Relaxed point defects in ScHf3N2 (P-3m1)

Each is one defect in a periodic cell, named by the atoms that it adds and removes. Nearby atoms may have rearranged, and its site needn't be the most stable one. Unless it was free, the lattice is the bulk crystal's, which may come from another functional.

One interstitial Be atom (BeHf36N24Sc12, net moment 2.3 μB), relaxed in r2SCAN with the lattice free:
73
Lattice="0 0 10.4077 9.6993 5.5999 0 -9.6993 5.5999 0" pbc="T T T"
Hf -1.68 0.97 1.151
Hf -3.232 3.725 1.23
Hf 3.236 3.725 1.23
Hf -4.854 6.537 1.23
Hf -1.608 6.536 1.23
Hf 1.611 6.536 1.23
Hf 4.858 6.537 1.23
Hf -8.015 6.57 1.151
Hf 0.002 9.257 1.151
Sc -6.447 3.723 1.25
Sc 0.002 3.752 1.25
Sc -3.248 9.323 1.25
Be -9.697 5.599 2.582
Sc -3.248 1.876 3.913
Hf -4.854 4.661 3.933
Hf -1.608 4.663 3.933
Hf 1.611 4.663 3.933
Hf 4.858 4.661 3.933
Sc 0.002 7.446 3.913
Sc -6.447 7.476 3.913
Hf -3.232 7.473 3.933
Hf 3.236 7.473 3.933
Hf 0.002 1.941 4.013
Hf -8.015 4.628 4.013
Hf -1.68 10.228 4.013
N -4.85 2.801 5.188
N -1.638 2.795 5.193
N 1.641 2.795 5.193
N -9.697 5.599 5.241
N -6.456 5.621 5.193
N -3.231 5.599 5.189
N 0.002 5.596 5.188
N 3.235 5.599 5.189
N 6.46 5.621 5.193
N -4.845 8.401 5.188
N -1.6 8.381 5.193
N 1.604 8.381 5.193
Hf -1.621 0.936 6.449
Hf -3.236 3.734 6.428
Hf 3.24 3.734 6.428
Hf -8.074 6.536 6.449
Hf -4.844 6.536 6.428
Hf -1.614 6.527 6.428
Hf 1.618 6.527 6.428
Hf 4.848 6.536 6.428
Hf 0.002 9.325 6.449
Sc -6.449 3.724 6.471
Sc 0.002 3.75 6.471
Sc -3.246 9.324 6.471
Sc -3.246 1.875 9.1
Hf 0.002 1.874 9.122
Hf -8.074 4.662 9.122
Hf -4.844 4.663 9.143
Hf -1.614 4.671 9.143
Hf 1.618 4.671 9.143
Hf 4.848 4.663 9.143
Sc 0.002 7.448 9.1
Sc -6.449 7.475 9.1
Hf -3.236 7.464 9.143
Hf 3.24 7.464 9.143
Hf -1.621 10.262 9.122
N -9.697 5.599 10.33
N -4.845 2.798 10.383
N -1.6 2.817 10.378
N 1.604 2.817 10.378
N -6.456 5.577 10.378
N -3.231 5.599 10.382
N 0.002 5.602 10.383
N 3.235 5.599 10.382
N 6.46 5.577 10.378
N -4.85 8.398 10.383
N -1.638 8.403 10.378
N 1.641 8.403 10.378
